Relaxed structures: Ia-3 Dy2O3(110) on Pm-3m SrTiO3(110)

1 cell of Dy2O3(110) on 4 of SrTiO3(110), with [1-1-1] along [1-12]; the film is strained by +4.4% and +4.4% in the plane and −3.2% along its normal. The learned potential PET-MAD placed the film on the substrate, for up to three pairs of terminations. DFT then relaxed up to 6 Å on each side of the interface, with the rest of the substrate held and the rest of the film rigid, and the same atoms of each slab alone.

The strained slab of Ia-3 Dy2O3(110) alone (40 Dy and 60 O atoms), relaxed in r2SCAN+rVV10:
100
Lattice="7.804 5.5182 0 -7.804 5.5182 0 0 0 30.24" pbc="T T F"
O -0.068 0.183 6.806
Dy 2.317 4.183 6.947
O -4.128 5.007 6.93
O -3.67 8.411 6.998
Dy 5.87 4.443 7.114
Dy -1.981 4.538 7.113
O 0.225 5.119 7.107
O 3.794 5.653 7.181
O -0.369 8.479 7.267
Dy 1.553 9.742 7.255
O -1.884 2.809 8.353
Dy -4.181 6.828 8.409
O 1.765 2.818 8.523
Dy 0.065 6.86 8.627
Dy -0.048 1.358 8.68
O 2.1 7.95 8.65
O -2.09 5.772 8.823
Dy 4.13 6.913 8.948
O -6.086 5.429 9.041
O 6.004 5.424 9.046
Dy -1.661 4.085 10.378
O -3.852 7.953 10.358
O -0.263 8.397 10.401
O 0.31 5.389 10.522
Dy 1.934 3.745 10.576
O 3.532 5.404 10.585
Dy 1.908 9.198 10.566
O -0.112 2.483 10.715
O -3.652 2.898 10.729
Dy 5.557 4.045 10.768
O -5.75 5.393 12.044
O -2.151 5.344 12.123
Dy -0.301 6.862 12.133
O 5.996 5.739 12.254
Dy -3.921 6.826 12.351
Dy 3.885 6.828 12.351
O 1.768 7.915 12.45
Dy 0.265 1.273 12.569
O 2.113 2.791 12.579
O -2.095 8.26 12.659
Dy -5.597 4.075 13.947
O 3.625 5.256 13.99
O 0.049 5.678 13.993
O -3.59 2.743 14.116
O -0.348 2.742 14.206
Dy -1.971 4.398 14.16
Dy 5.831 4.452 14.161
O -3.987 5.681 14.33
O 0.242 10.775 14.331
Dy 1.655 4.076 14.374
O -1.846 8.262 15.663
O 1.751 8.309 15.742
Dy 3.604 6.796 15.752
O 2.093 2.394 15.872
Dy -0.019 1.307 15.971
Dy -0.016 6.827 15.97
O 5.67 5.739 16.069
O -1.786 5.345 16.198
Dy -3.637 6.858 16.188
O 1.81 5.391 16.277
O -0.281 2.876 17.609
O 3.951 7.975 17.611
Dy -1.692 9.576 17.567
O -7.493 5.392 17.736
Dy 1.937 3.682 17.778
O -4.249 5.395 17.825
Dy 1.933 9.256 17.781
O -0.087 7.976 17.948
O -3.661 8.398 17.95
Dy -2.245 4.062 17.992
O 2.023 5.384 19.278
Dy -0.311 1.337 19.37
O 5.651 5.342 19.351
O -1.801 5.739 19.516
Dy -3.909 6.822 19.581
Dy 3.889 6.827 19.562
O 1.768 2.373 19.657
Dy 0.291 6.776 19.771
O 2.113 8.294 19.833
O -2.104 2.759 19.903
O 0.048 0.096 21.209
Dy 2.206 4.001 21.218
O -4.183 5.25 21.276
O -3.623 8.268 21.314
Dy 5.815 4.374 21.429
Dy -1.98 4.475 21.532
O 3.83 5.668 21.526
O -0.31 8.237 21.511
O 0.242 5.274 21.615
Dy 1.715 9.496 21.796
O -1.913 2.69 22.855
O 1.717 2.665 22.862
Dy -4.297 6.728 22.924
Dy 0.024 1.206 23.069
Dy -0.022 6.806 23.062
O 2.111 7.669 23.133
O -2.111 6.133 23.187
Dy 4.293 6.866 23.228
O 5.935 5.415 23.376
O -6.02 5.452 23.447

The interface (40 Dy, 144 O, 28 Sr and 28 Ti atoms), relaxed in r2SCAN+rVV10:
240
Lattice="7.804 5.5182 0 -7.804 5.5182 0 0 0 50.4" pbc="T T F"
O -5.85 4.438 6.59
O -1.948 4.438 6.59
O 1.954 4.438 6.59
O 5.856 4.438 6.59
O 0.002 2.602 7.496
O -3.9 8.12 7.496
O 0.002 8.12 7.496
O 3.904 8.12 7.496
Ti -1.95 3.034 7.619
Ti 1.952 3.034 7.619
Ti -1.95 8.552 7.619
Ti 1.952 8.552 7.619
Sr 0.002 0.075 7.672
Sr -3.901 5.593 7.672
Sr 0.002 5.593 7.672
Sr 3.903 5.593 7.672
O -5.852 6.721 8.909
O -1.95 6.721 8.909
O 1.952 6.721 8.909
O 5.854 6.721 8.909
O -1.952 3.964 9.169
O 1.95 3.964 9.169
O -1.952 9.482 9.169
O 1.951 9.482 9.169
Sr -3.901 2.793 10.443
Sr 0.001 2.793 10.443
Sr 3.903 2.793 10.443
O -3.902 5.502 10.404
O 0 5.502 10.404
O 3.902 5.502 10.404
Ti -5.851 5.583 10.396
Ti -1.949 5.583 10.396
Ti 1.953 5.583 10.396
Ti 5.855 5.583 10.396
Sr 0.001 8.312 10.443
O 0 11.02 10.404
O -1.951 1.38 11.789
O 1.951 1.38 11.789
O -5.853 4.139 11.789
O -1.951 4.139 11.789
O 1.951 4.139 11.789
O 5.853 4.139 11.789
O -1.951 6.898 11.789
O 1.951 6.898 11.789
Sr 0 0 13.169
O -3.902 2.759 13.169
Ti -1.951 2.759 13.169
O 0 2.759 13.169
Ti 1.951 2.759 13.169
O 3.902 2.759 13.169
Sr -3.902 5.518 13.169
Sr 0 5.518 13.169
Sr 3.902 5.518 13.169
Ti -1.951 8.277 13.169
O 0 8.277 13.169
Ti 1.951 8.277 13.169
O -1.951 1.38 14.548
O 1.951 1.38 14.548
O -5.853 4.139 14.548
O -1.951 4.139 14.548
O 1.951 4.139 14.548
O 5.853 4.139 14.548
O -1.951 6.898 14.548
O 1.951 6.898 14.548
O 0 0 15.928
Sr -3.902 2.759 15.928
Sr 0 2.759 15.928
Sr 3.902 2.759 15.928
Ti -5.853 5.518 15.928
O -3.902 5.518 15.928
Ti -1.951 5.518 15.928
O 0 5.518 15.928
Ti 1.951 5.518 15.928
O 3.902 5.518 15.928
Ti 5.853 5.518 15.928
Sr 0 8.277 15.928
O -1.951 1.38 17.307
O 1.951 1.38 17.307
O -5.853 4.139 17.307
O -1.951 4.139 17.307
O 1.951 4.139 17.307
O 5.853 4.139 17.307
O -1.951 6.898 17.307
O 1.951 6.898 17.307
Sr 0 0 18.687
O -3.902 2.759 18.687
Ti -1.951 2.759 18.687
O 0 2.759 18.687
Ti 1.951 2.759 18.687
O 3.902 2.759 18.687
Sr -3.902 5.518 18.687
Sr 0 5.518 18.687
Sr 3.902 5.518 18.687
Ti -1.951 8.277 18.687
O 0 8.277 18.687
Ti 1.951 8.277 18.687
O -5.831 4.158 19.988
O -1.97 4.172 19.974
O 1.974 4.184 19.98
O 5.823 4.175 19.987
O -1.958 1.422 20.168
O 1.959 1.429 20.179
O -1.953 6.942 20.173
O 1.952 6.934 20.16
Sr -3.909 2.794 21.313
Sr 0.007 2.761 21.332
Sr 3.906 2.763 21.326
O 0.007 10.973 21.335
O -3.9 5.486 21.438
O -0.007 5.453 21.359
Sr -0.003 8.282 21.35
Ti -5.855 5.542 21.524
Ti -1.958 5.537 21.503
Ti 1.913 5.54 21.458
O 3.896 5.513 21.503
Ti 5.902 5.541 21.475
O -1.93 3.808 22.539
O 1.961 3.829 22.554
O -1.968 9.35 22.567
O 1.938 9.347 22.575
O -5.892 6.503 23.118
O -1.912 6.53 23.099
O 1.834 6.533 23.08
O 5.963 6.492 23.096
Ti -1.938 2.788 23.996
Ti 1.938 2.832 24.024
O 3.906 7.971 24.035
Ti 1.966 8.326 24.027
Ti -1.958 8.364 24.04
Sr 3.885 5.436 24.118
O -3.91 8.045 24.089
O 0.034 2.551 24.184
O -0.038 8.124 24.236
Sr -3.886 5.514 24.624
Sr -0.037 5.526 24.653
Sr 0.024 10.968 24.933
O -1.973 4.077 25.229
O 2.002 4.202 25.238
O 5.719 4.188 25.283
O 2.035 9.56 25.327
O -3.797 5.45 27.048
O -0.1 5.483 27.106
O 0.056 10.385 27.315
Dy 1.567 3.894 27.409
Dy -2.009 4.004 27.482
Dy -2.064 9.528 27.549
O 3.664 3.071 27.648
Dy -5.526 4.078 27.617
O -0.142 2.588 27.679
O 4.057 8.163 27.701
Dy -3.697 6.801 28.879
O 5.534 5.594 28.984
Dy -0.053 0.845 29.07
O 1.961 5.219 29.065
Dy -0.019 6.46 29.14
O -1.666 8.095 29.117
O 1.589 8.104 29.239
O -2.03 5.211 29.341
O -5.644 5.59 29.288
Dy 3.57 6.835 29.374
O 0.099 2.584 30.651
Dy 5.502 4.057 30.809
O -4.116 8.06 30.768
O -3.781 2.958 30.901
Dy 1.916 4.027 31.02
Dy 1.894 9.545 30.983
O -0.209 10.631 31.059
Dy -1.69 3.998 31.198
O 0.14 5.497 31.214
O 3.768 5.455 31.299
Dy 0.241 1.268 32.572
O 1.651 7.969 32.615
O -1.921 8.387 32.616
O -5.561 5.452 32.741
O -2.317 5.449 32.83
Dy -3.939 7.106 32.786
Dy 3.869 7.162 32.784
O -1.729 2.446 32.955
O 1.845 2.868 32.954
Dy -0.313 6.782 32.998
O 3.986 5.451 34.287
O 7.585 5.5 34.367
Dy 1.631 9.5 34.377
O 0.124 5.105 34.498
Dy -1.986 4.016 34.595
Dy -1.989 9.536 34.595
O -4.104 2.929 34.694
Dy 2.197 4.053 34.813
O -3.759 8.053 34.822
O -0.163 8.102 34.902
O -5.823 5.166 36.236
O -2.247 5.588 36.233
Dy 4.139 6.769 36.19
Dy -0.039 0.928 36.403
O -1.658 2.583 36.359
O 1.584 2.583 36.449
Dy -0.041 6.392 36.405
O 5.748 5.163 36.573
O 2.174 5.587 36.574
Dy -4.217 6.768 36.617
O 0.087 8.1 37.906
Dy -2.268 4.048 37.995
O 3.683 8.053 37.986
O 4.025 2.932 38.116
Dy 1.913 4.019 38.214
Dy 1.916 9.536 38.213
O -0.201 5.105 38.313
O -7.658 5.499 38.442
Dy -1.705 9.504 38.431
O -4.062 5.453 38.52
O 1.64 2.433 39.843
Dy 0.239 6.8 39.807
O -1.893 2.844 39.852
O 2.267 5.447 39.976
Dy 3.864 7.101 39.998
Dy -3.911 7.161 40.011
O 5.488 5.458 40.058
Dy -0.338 1.243 40.195
O -1.742 7.973 40.169
O 1.847 8.417 40.214
O -3.738 5.421 41.536
O -0.206 5.43 41.53
Dy 1.668 3.936 41.637
O 0.081 10.582 41.762
O 3.696 2.895 41.926
Dy -1.962 3.973 41.904
Dy -2.062 9.5 41.956
O 4.041 8.021 42.063
O -0.126 2.518 42.229
Dy -5.634 4.016 42.18
Dy -3.563 6.621 43.345
O -1.643 7.891 43.334
O 1.996 5.172 43.415
Dy -0.028 0.789 43.483
O 5.572 5.726 43.5
Dy -0.074 6.406 43.479
Dy 3.48 6.646 43.64
O 1.669 7.945 43.595
O -5.689 5.841 43.676
O -1.944 5.14 43.774

The strained slab of Ia-3 Dy2O3(110) alone (40 Dy and 60 O atoms), relaxed in r2SCAN+rVV10:
100
Lattice="7.804 5.5182 0 -7.804 5.5182 0 0 0 30.24" pbc="T T F"
O -3.786 5.37 6.806
O -0.142 5.41 6.876
Dy 1.501 3.959 7.033
O 3.685 3.145 7.148
O 0.11 10.204 7.087
Dy -2.034 4.104 7.192
Dy -1.98 9.529 7.202
Dy -5.512 4.096 7.343
O -3.72 2.645 7.404
O -0.085 2.625 7.428
Dy -3.719 6.844 8.462
O 5.56 5.54 8.631
Dy -0.031 0.817 8.726
O 1.95 5.159 8.726
O -1.698 8.106 8.747
Dy -0.017 6.445 8.825
O 1.62 8.07 8.934
O -2.054 5.216 9.038
O -5.628 5.569 8.971
Dy 3.58 6.818 9.037
O 0.092 2.547 10.347
O -4.12 8.043 10.417
Dy 5.499 4.038 10.474
O -3.774 2.926 10.58
Dy 1.906 3.986 10.685
Dy 1.901 9.52 10.669
O -0.203 10.605 10.727
Dy -1.693 3.966 10.876
O 0.139 5.473 10.885
O 3.774 5.434 10.958
Dy 0.241 1.243 12.245
O 1.651 7.943 12.288
O -1.921 8.362 12.289
O -5.561 5.426 12.414
O -2.316 5.423 12.503
Dy -3.938 7.081 12.459
Dy 3.87 7.137 12.456
O -1.729 2.421 12.628
O 1.845 2.843 12.627
Dy -0.313 6.757 12.671
O 3.987 5.426 13.96
O 7.585 5.475 14.039
Dy 1.632 9.475 14.05
O 0.124 5.08 14.171
Dy -1.986 3.991 14.268
Dy -1.988 9.511 14.268
O -4.103 2.903 14.366
Dy 2.197 4.027 14.486
O -3.759 8.027 14.495
O -0.163 8.077 14.575
O -5.822 5.141 15.909
O -2.247 5.563 15.906
Dy 4.139 6.744 15.863
O -1.657 2.558 16.032
Dy -0.038 0.903 16.076
O 1.584 2.558 16.122
Dy -0.04 6.367 16.078
O 5.749 5.138 16.246
O 2.174 5.562 16.247
Dy -4.217 6.743 16.29
O 0.087 8.075 17.579
Dy -2.267 4.023 17.668
O 3.684 8.028 17.659
O 4.025 2.906 17.789
Dy 1.913 3.994 17.887
Dy 1.916 9.51 17.886
O -0.201 5.08 17.986
O -7.657 5.474 18.114
Dy -1.704 9.479 18.104
O -4.062 5.428 18.193
O 1.64 2.408 19.516
O -1.892 2.819 19.525
Dy 0.239 6.775 19.48
O 2.267 5.422 19.648
O 5.488 5.432 19.731
Dy -3.911 7.135 19.683
Dy 3.865 7.076 19.671
O -1.742 7.948 19.842
Dy -0.338 1.218 19.868
O 1.847 8.392 19.887
O -3.737 5.396 21.209
O -0.206 5.405 21.203
Dy 1.669 3.91 21.31
O 0.081 10.557 21.435
O 3.696 2.87 21.599
Dy -1.962 3.948 21.577
Dy -2.062 9.475 21.629
O 4.041 7.995 21.736
O -0.125 2.493 21.902
Dy -5.633 3.99 21.853
Dy -3.563 6.596 23.017
O -1.643 7.865 23.007
O 1.996 5.147 23.088
Dy -0.028 0.764 23.156
O 5.572 5.7 23.173
Dy -0.074 6.381 23.152
O -5.688 5.816 23.349
Dy 3.48 6.621 23.313
O 1.669 7.919 23.267
O -1.943 5.114 23.447
